Relaxed point defects in LaNiNa (Cmcm)

Each is one defect in a periodic cell, named by the atoms that it adds and removes. Nearby atoms may have rearranged, and its site needn't be the most stable one. Unless it was free, the lattice is the bulk crystal's, which may come from another functional.

One Ni vacancy (La18Na18Ni17), relaxed in r2SCAN:
53
Lattice="11.317 0 0 0 0 -11.8415 -5.6585 11.8145 0" pbc="T T T"
La 0 1.768 -10.855
La 3.72 1.76 -10.855
La 7.597 1.76 -10.855
Na 0 6.977 -10.855
Na 3.731 7.187 -10.855
Na 7.586 7.187 -10.855
Ni -3.812 11.191 -10.855
Ni 3.812 11.191 -10.855
Ni 5.659 0.195 -9.617
Ni 1.87 0.767 -8.887
Ni 9.447 0.767 -8.887
La -1.912 10.148 -8.931
La 1.912 10.148 -8.931
La 5.659 10.138 -8.887
Na -1.914 4.587 -8.8
Na 1.914 4.587 -8.8
Na 5.659 4.811 -8.839
Ni 0 11.324 -7.205
La 3.798 1.622 -6.97
La 7.519 1.622 -6.97
La 0 1.663 -6.877
Na 0 7.17 -6.895
Na 3.747 7.287 -6.865
Na 7.57 7.287 -6.865
Ni -3.769 11.081 -6.941
Ni 3.769 11.081 -6.941
Ni 1.909 0.686 -4.934
Ni 5.659 0.67 -4.934
Ni 9.408 0.686 -4.934
Na -1.911 4.571 -4.934
Na 1.911 4.571 -4.934
Na 5.659 4.587 -4.934
La -1.845 10.233 -4.934
La 1.845 10.233 -4.934
La 5.659 10.162 -4.934
La 0 1.663 -2.991
Na 0 7.17 -2.973
Na 3.747 7.287 -3.003
Na 7.57 7.287 -3.003
La 3.798 1.622 -2.898
La 7.519 1.622 -2.898
Ni -3.769 11.081 -2.927
Ni 3.769 11.081 -2.927
Ni 0 11.324 -2.663
Na -1.914 4.587 -1.068
Na 1.914 4.587 -1.068
Ni 1.87 0.767 -0.981
Ni 9.447 0.767 -0.981
Na 5.659 4.811 -1.029
La 5.659 10.138 -0.981
La -1.912 10.148 -0.937
La 1.912 10.148 -0.937
Ni 5.659 0.195 -0.25
